Relaxed structures from a DFT study of an N vacancy near the interface of Si3N4 on the polar faces of Al0.25Ga0.75N

They can include metastable forms and reference structures, such as a clean host or a free molecule. Learned potentials proposed many of the starting structures, and made any amorphous part.

A periodic cell (Al40Ga110H42N291Si100, charge +3), relaxed in HSE06:
583
Lattice="11.0371 11.4701 0 -11.9201 11.4701 0 -0.3003 -0.2072 23.7841" pbc="T T T"
H -4.117 10.286 0.009
H 7.269 10.34 0.014
N 0.04 6.632 0.529
N -1.704 12.67 0.468
N 9.76 12.676 0.459
N -0.403 18.116 0.528
N -2.327 4.412 0.664
N -2.738 15.887 0.672
N 0.727 3.53 0.802
N 2.139 8.922 0.825
N -0.901 9.682 0.819
N -7.13 11.032 0.768
N 4.306 11.086 0.77
N -4.871 13.429 0.751
N 6.546 13.454 0.788
N 3.388 14.191 0.828
N 0.312 15.001 0.831
N -5.793 16.526 0.764
N 5.643 16.496 0.756
N 1.689 20.38 0.829
N -1.368 21.166 0.802
N 3.114 5.829 0.886
N -3.165 7.371 0.914
N -6.207 8.019 0.898
N 5.245 8.045 0.912
N -10.284 11.888 0.884
N 1.205 11.892 0.947
N 2.659 17.285 0.95
N -3.602 18.887 0.902
N -3.985 10.416 0.999
N 7.462 10.434 0.999
Ga -3.075 13.956 1.23
Ga 8.286 13.973 1.246
Al 0.393 1.679 1.344
Ga -1.34 7.87 1.337
Al -2.202 10.967 1.324
Al 9.235 10.978 1.31
Ga -1.768 19.342 1.334
Ga -0.594 4.901 1.385
Ga -3.663 5.578 1.441
Ga 1.776 7.11 1.352
Al 0.847 10.204 1.421
Ga -5.334 11.731 1.436
Ga 6.089 11.756 1.425
Ga 2.927 12.373 1.438
Al -0.013 13.156 1.354
Ga 5.242 14.662 1.393
Ga -0.949 16.355 1.392
Ga -4.018 17.11 1.44
Ga 1.344 18.515 1.374
Al 0.367 21.637 1.396
Ga 2.314 4.34 1.516
Al 4.775 6.286 1.461
Ga -4.473 8.625 1.547
Ga 6.986 8.653 1.545
Ga -7.553 9.252 1.489
Ga 3.912 9.35 1.498
Ga -8.589 12.035 1.484
Ga -5.82 14.779 1.51
Ga 2.144 15.571 1.456
Al 4.325 17.722 1.454
N 0.369 1.753 3.249
N -2.681 2.52 3.245
N -2.24 10.94 3.234
N 9.231 10.942 3.224
N -3.121 13.989 3.237
N -0.507 4.846 3.291
N 1.747 7.109 3.343
N -1.369 7.843 3.29
N 0.869 10.076 3.323
N -8.408 12.435 3.324
N -0.076 13.232 3.267
N -6.232 14.801 3.347
N 5.223 14.795 3.35
N -0.952 16.325 3.302
N -1.809 19.322 3.287
N 0.429 21.566 3.3
N 2.575 4.058 3.362
N -3.65 5.551 3.36
N -6.65 6.333 3.369
N 4.823 6.33 3.365
N -4.524 8.617 3.448
N 6.952 8.618 3.448
N -7.574 9.326 3.405
N 3.902 9.325 3.418
N -5.375 11.682 3.363
N 6.088 11.681 3.369
N 3.056 12.431 3.381
N 2.137 15.533 3.399
N -4.086 17.029 3.355
N 1.294 18.593 3.362
Ga -0.919 9.649 3.938
Ga -10.249 11.921 3.938
Ga 1.254 11.921 3.922
Ga -1.803 12.713 3.948
Ga 9.65 12.712 3.938
Ga 6.554 13.488 3.932
Al 2.603 17.303 3.925
Ga -1.373 21.126 3.932
Ga 0.778 3.509 3.978
Ga -2.282 4.289 3.955
Al 3.054 5.856 3.952
Ga -0.028 6.613 3.991
Ga -3.142 7.34 3.983
Al -6.253 8.072 4.02
Al 5.221 8.095 4.019
Al 2.146 8.861 3.998
Ga -4.002 10.425 3.979
Ga 7.452 10.444 3.974
Ga -7.101 11.13 4.041
Ga 4.347 11.153 4.041
Ga -4.88 13.46 3.973
Ga -8.005 14.232 3.96
Ga 3.465 14.231 3.991
Ga 0.371 14.996 3.968
Ga -2.703 15.764 3.953
Al 5.648 16.526 3.977
Al -5.815 16.564 3.994
Ga -0.469 18.083 3.996
Ga -3.579 18.831 3.987
Al 1.699 20.328 3.994
N 3.003 5.839 5.848
N 2.56 17.318 5.845
N -1.372 1.23 5.884
N 0.783 3.544 5.909
N -2.219 4.301 5.895
N -5.367 5.045 5.857
N -0.023 6.558 5.932
N -3.138 7.361 5.911
N -6.282 8.134 5.89
N 5.196 8.127 5.891
N 2.168 8.847 5.893
N -9.31 8.86 5.887
N -0.938 9.651 5.881
N -4.051 10.457 5.919
N 7.428 10.457 5.919
N -10.213 11.938 5.881
N 1.257 11.93 5.889
N -1.819 12.7 5.891
N -4.926 13.431 5.908
N 6.552 13.43 5.897
N -8.018 14.224 5.885
N 3.457 14.223 5.927
N 0.337 15.017 5.916
N -2.665 15.772 5.895
N -5.809 16.516 5.858
N -0.469 18.033 5.938
N -3.58 18.834 5.913
N -1.375 21.128 5.875
N -7.105 11.137 5.971
N 4.372 11.129 5.984
Ga -2.714 2.499 6.516
Ga 2.575 4.049 6.531
Al -0.493 4.805 6.527
Ga -3.603 5.558 6.502
Ga -6.702 6.32 6.519
Ga 4.78 6.327 6.532
Al 1.723 7.097 6.502
Ga -1.361 7.875 6.538
Ga -4.497 8.642 6.511
Ga 6.979 8.649 6.513
Al -7.581 9.363 6.527
Al 3.898 9.366 6.529
Ga 9.215 10.919 6.547
Al -5.363 11.68 6.545
Al 6.109 11.685 6.536
Ga -3.142 13.973 6.527
Ga -6.248 14.734 6.541
Ga 5.23 14.73 6.537
Ga 2.132 15.524 6.526
Al -0.93 16.275 6.526
Ga -4.036 17.033 6.508
Al 1.285 18.566 6.493
Ga -1.8 19.349 6.539
Ga 0.385 1.738 6.567
Ga -10.641 10.146 6.555
Ga 0.837 10.148 6.554
Ga -2.259 10.917 6.55
Ga -8.458 12.441 6.568
Ga 3.015 12.437 6.568
Ga -0.048 13.21 6.562
N -0.481 4.787 8.416
N -3.647 5.552 8.432
N 1.731 7.09 8.384
N -4.529 8.626 8.448
N -7.553 9.333 8.41
N 3.924 9.326 8.414
N -5.381 11.686 8.437
N 6.098 11.685 8.435
N -0.927 16.262 8.417
N -4.091 17.024 8.434
N 1.287 18.57 8.379
N 0.422 1.701 8.524
N -2.716 2.499 8.452
N 2.617 4.003 8.478
N -6.65 6.316 8.472
N 4.827 6.313 8.478
N -1.368 7.907 8.473
N 6.946 8.626 8.45
N -10.628 10.195 8.517
N 0.85 10.188 8.52
N -2.264 10.914 8.494
N 9.215 10.915 8.493
N -8.491 12.477 8.518
N 2.984 12.471 8.525
N -0.022 13.17 8.526
N -3.161 13.973 8.457
N -6.29 14.754 8.486
N 5.193 14.753 8.489
N 2.172 15.479 8.48
N -1.812 19.384 8.474
Ga -2.277 4.307 9.031
Ga -0.036 6.6 9.032
Ga -3.161 7.357 9.02
Al -6.253 8.089 9.031
Al 5.223 8.09 9.038
Ga -2.716 15.782 9.035
Ga -0.477 18.074 9.029
Ga -3.604 18.832 9.022
Ga -1.389 1.234 9.116
Ga 0.846 3.515 9.14
Al -5.37 5.031 9.052
Ga 3.023 5.812 9.103
Ga -9.322 8.858 9.114
Ga 2.157 8.856 9.116
Ga -4.046 10.406 9.09
Ga 7.428 10.409 9.09
Ga -7.165 11.133 9.07
Ga 4.312 11.133 9.068
Ga -1.827 12.704 9.114
Ga -4.936 13.469 9.099
Ga 6.54 13.468 9.095
Al -8.019 14.229 9.117
Al 3.458 14.228 9.105
Ga 0.405 14.986 9.133
Al -5.811 16.503 9.059
Ga 2.582 17.286 9.092
Ga -0.915 9.691 9.195
Al -10.198 11.925 9.172
Al 1.279 11.923 9.171
Ga -1.358 21.166 9.196
N -5.351 4.998 10.943
N -3.134 7.378 10.925
N -6.267 8.084 10.915
N 5.208 8.078 10.923
N -5.792 16.467 10.949
N -0.46 18.112 10.949
N -3.579 18.851 10.926
N -2.281 4.308 10.951
N 2.965 5.832 11.048
N -0.017 6.635 10.951
N -4.047 10.408 11.048
N 7.431 10.408 11.05
N -7.213 11.048 11.005
N 4.264 11.042 11.005
N -8.017 14.236 11.014
N 3.461 14.234 11.002
N -2.724 15.782 10.954
N 2.522 17.313 11.036
N -1.406 1.292 11.057
N 0.823 3.493 11.133
N -9.301 8.809 11.078
N 2.177 8.8 11.079
N -10.227 11.924 11.092
N 1.246 11.919 11.092
N -1.851 12.763 11.052
N -4.883 13.449 11.065
N 6.597 13.447 11.062
N 0.378 14.966 11.125
N -0.921 9.75 11.209
N -1.361 21.225 11.21
Ga -0.512 4.861 11.53
Ga -0.95 16.335 11.527
Al -2.693 2.574 11.578
Ga -3.619 5.615 11.578
Ga -6.696 6.268 11.556
Ga 4.783 6.264 11.569
Ga -1.379 7.896 11.605
Ga -4.495 8.592 11.565
Ga 6.979 8.593 11.569
Al -7.551 9.262 11.602
Al 3.924 9.261 11.607
Ga -5.452 11.634 11.591
Ga 6.022 11.634 11.594
Al -0.086 13.178 11.648
Al -3.132 14.047 11.578
Ga -6.249 14.699 11.64
Ga 5.227 14.697 11.63
Ga -4.058 17.088 11.583
Ga -1.824 19.37 11.604
Al 0.356 1.706 11.655
Al 1.667 7.067 11.681
Ga -8.44 12.435 11.712
Ga 3.035 12.435 11.705
Al 1.226 18.543 11.675
Ga 2.603 4.054 11.805
Ga -2.345 11.024 11.754
Ga 9.129 11.024 11.76
Ga 2.162 15.527 11.78
Ga -10.536 10.119 11.868
Ga 0.942 10.114 11.866
H 0.258 1.503 13.239
H -0.209 12.981 13.226
H -8.189 12.595 13.299
H 3.277 12.594 13.289
N -2.539 2.937 13.383
N -5.826 11.481 13.423
N 5.647 11.485 13.425
N -2.982 14.412 13.384
N -0.685 5.188 13.456
N -3.405 5.762 13.49
N -6.472 6.098 13.453
N 5.001 6.088 13.47
N -1.49 7.803 13.497
N -4.504 8.272 13.452
N 6.963 8.268 13.454
N -1.127 16.67 13.453
N -3.849 17.233 13.495
N 0.939 18.64 13.546
N -1.943 19.284 13.496
N 1.387 7.14 13.554
N -7.426 8.686 13.553
N 4.045 8.676 13.561
N 2.944 4.262 13.694
N 5.123 14.606 13.734
N 2.5 15.751 13.657
N 1.565 9.821 13.814
N -9.901 9.852 13.822
N -2.9 11.471 13.804
N 8.571 11.468 13.811
N -6.353 14.603 13.75
H -0.02 4.527 13.879
Si -2.334 4.557 13.925
H -7.214 9.619 13.94
Si -2.772 16.033 13.927
H -0.463 16.006 13.876
Si -3.088 7.401 13.999
Si -5.996 7.607 14.037
Si 5.474 7.604 14.045
H 4.253 9.609 13.95
H -5.383 14.856 13.965
H 6.093 14.859 13.952
Si -3.539 18.875 14.003
Si -0.22 6.827 14.115
Si -0.667 18.313 14.109
Si -7.375 16.115 14.24
Si 4.101 16.12 14.214
H 0.449 2.662 14.316
Si 2.371 8.337 14.318
H 0.003 14.12 14.3
Si 1.935 19.827 14.307
H -2.16 10.979 14.356
H 9.311 10.978 14.361
Si -6.313 12.811 14.444
Si 5.158 12.818 14.449
Si -4.521 11.184 14.481
Si 6.946 11.188 14.49
Si -3.081 13.191 14.563
Si 8.39 13.19 14.567
N 0.552 3.39 15.033
N 0.107 14.858 15.007
Si -10.571 10.622 15.122
Si 0.892 10.602 15.104
N -4.661 12.848 15.149
Si 1.725 15.377 15.12
Si 2.173 3.891 15.162
N 6.811 12.853 15.152
N -10.376 12.289 15.448
N 1.078 12.274 15.373
N -0.813 10.651 15.525
N -1.238 22.139 15.53
N -2.29 4.315 15.593
N -2.723 15.785 15.595
N -3.016 7.847 15.707
N 2.917 14.218 15.707
N -3.476 19.323 15.71
N -1.387 1.839 15.768
N -5.797 7.648 15.752
N 5.669 7.642 15.758
N -4.894 10.167 15.778
N 6.569 10.173 15.789
N -7.254 11.937 15.781
N 4.204 11.943 15.766
N -1.829 13.307 15.771
N -8.553 14.209 15.763
N -0.384 6.775 15.872
N 4.247 16.312 15.948
N -0.839 18.26 15.862
Si -0.88 3.461 16.026
N 2.786 8.032 16.015
N -8.672 8.058 16.002
Si -1.309 14.929 16.018
N -7.221 16.293 15.985
Si -0.101 0.821 16.144
Si -0.542 12.279 16.126
Si 2.573 12.655 16.137
H -2.456 5.11 16.194
Si -8.869 12.645 16.192
H -2.882 16.579 16.198
N 1.491 16.728 16.25
N 1.954 5.204 16.338
Si -4.446 8.577 16.277
Si 7.012 8.583 16.285
Si -1.677 7.577 16.74
Si -7.109 7.928 16.743
Si 4.352 7.921 16.746
N 1.273 10.025 16.745
Si -2.129 19.053 16.731
N -10.199 10.029 16.762
Si -6.207 10.849 16.761
Si 5.244 10.864 16.767
Si 4.079 14.821 16.839
H -5.481 13.496 16.852
H 5.952 13.524 16.92
Si -7.356 14.796 16.856
Si 0.478 5.739 17.021
Si 0.035 17.221 16.996
Si 3.453 5.359 17.116
Si -0.376 10.198 17.141
Si 2.983 16.869 17.052
Si -0.815 21.676 17.147
Si -8.973 9.156 17.431
Si 2.493 9.161 17.44
N -7.235 9.575 17.393
N 4.224 9.569 17.378
N -0.444 4.217 17.472
N -6.166 13.824 17.544
N -0.866 15.685 17.464
N 5.232 13.835 17.578
H -4.707 6.073 17.695
H -5.13 17.518 17.686
N -1.183 8.911 17.787
N 2.136 12.831 17.784
N -1.639 20.388 17.772
N -0.154 0.322 17.869
N -2.106 6.438 17.937
N -0.599 11.781 17.853
N -9.205 12.801 17.887
N -2.533 17.906 17.93
N 4.048 6.696 17.971
N -4.397 8.762 17.998
N 7.05 8.758 18.006
N -5.034 11.578 18.006
N 6.368 11.591 18.026
N 3.592 18.183 17.953
N 3.042 15.485 18.062
N 3.573 3.95 18.153
H 1.579 12.094 18.186
H -9.78 12.06 18.258
H -3.086 13.599 18.346
N 0.143 18.215 18.436
N 0.573 6.735 18.457
H 8.236 13.628 18.505
Si -3.579 6.004 18.638
Si -4.003 17.476 18.631
Si -4.085 10.347 18.709
Si 7.321 10.356 18.716
Si 2.217 14.207 18.786
N -1.889 2.211 18.948
Si -1.468 3.894 18.884
Si -5.929 12.75 18.949
Si -9.267 14.195 18.864
Si -1.863 15.361 18.899
Si 5.438 12.757 19.003
N -2.288 13.677 18.972
N -3.164 4.439 19.182
Si -0.951 6.519 19.222
N -9.398 8.846 19.173
N 2.09 8.846 19.185
Si 9.85 12.151 19.232
N -3.575 15.911 19.191
Si -1.372 17.98 19.215
N 8.93 10.666 19.325
Si -1.558 12.158 19.265
N -2.499 10.669 19.362
Si -1.367 9.299 19.484
Si -1.864 20.76 19.458
Si -4.99 8.129 19.555
Si 6.474 8.125 19.568
Si 4.239 6.324 19.688
Si 3.811 17.76 19.667
N 1.206 3.04 19.766
Si 1.572 7.276 19.787
N 4.521 11.411 19.816
N -6.914 11.507 19.774
N 0.845 14.509 19.82
Si 1.137 18.734 19.776
N -0.613 4.982 19.934
N -1.006 16.451 19.933
N 3.351 13.772 19.979
N 4.958 16.392 20.032
N 2.53 5.859 20.12
N -4.002 6.87 20.101
N 4.869 7.939 20.14
N -6.6 7.957 20.115
N -6.51 16.434 20.064
N 2.105 17.344 20.128
N -4.446 18.327 20.096
N -1.601 7.782 20.172
N -4.846 9.771 20.15
N 6.612 9.753 20.168
N -5.603 14.006 20.163
N 5.929 13.965 20.221
N -2.046 19.24 20.158
Si -4.406 4.065 20.281
N -9.852 11.794 20.331
Si -4.822 15.567 20.28
Si 1.055 4.68 20.431
N -0.033 9.889 20.45
Si -9.845 10.065 20.355
Si 1.709 10.069 20.424
N 1.684 11.794 20.358
N -8.335 13.835 20.358
N -0.527 21.36 20.417
Si 0.672 16.134 20.461
Si -6.664 9.777 20.599
Si 4.427 14.848 20.607
Si -7.032 14.897 20.575
Si 4.763 9.753 20.654
Si -8.196 12.034 20.7
Si 3.315 12.213 20.653
Si 1.008 1.594 20.82
Si 0.682 13.08 20.897
H -0.887 22.169 20.934
N -0.573 0.928 20.966
H -0.394 10.701 20.961
N -0.939 12.418 20.986
Si -2.81 7.387 21.313
Si -3.247 18.845 21.308
H -0.332 19.694 21.333
N 0.678 7.374 21.407
H 0.141 8.241 21.356
N -8.323 10.058 21.403
N 0.241 18.854 21.399
N 3.123 9.892 21.525
Si -4.207 10.113 21.745
Si 7.235 10.085 21.764
N -4.158 4.337 22.022
N 7.894 11.744 22.027
N -3.547 11.764 22.013
N -4.58 15.781 22.028
N 0.742 4.839 22.162
N -1.958 6.044 22.219
N 8.183 8.74 22.171
N -3.3 8.756 22.172
N -5.951 10.194 22.223
Si -8.622 13.942 22.188
N 0.321 16.309 22.177
N -2.389 17.504 22.211
N 1.563 2.308 22.321
N 5.514 10.146 22.26
H 7.084 12.285 22.346
N 3.615 12.417 22.331
N 4.045 15.124 22.264
N -7.423 15.161 22.297
Si -1.717 1.251 22.364
N -1.412 3.037 22.369
H -6.039 6.151 22.395
H 5.475 6.168 22.422
H -4.342 12.3 22.372
N -7.944 12.417 22.411
Si -2.1 12.733 22.351
N 1.216 13.773 22.391
N -1.818 14.509 22.382
Si -0.193 6.256 22.481
Si -0.618 17.718 22.485
Si -2.559 4.422 22.673
Si -2.956 15.879 22.678
Si 0.292 3.37 22.849
Si 4.038 10.836 22.803
Si -7.404 10.855 22.803
Si -6.14 16.245 22.784
Si 5.298 16.228 22.783
Si 2.97 13.888 22.892
Si -0.072 14.828 22.892
H 1.912 8.717 23.589
H -1.247 9.462 23.581
H 1.441 20.131 23.594
H -1.737 20.929 23.565
H -3.521 7.324 23.689
H -6.473 7.845 23.663
H 4.975 7.904 23.678
H -3.952 18.861 23.677
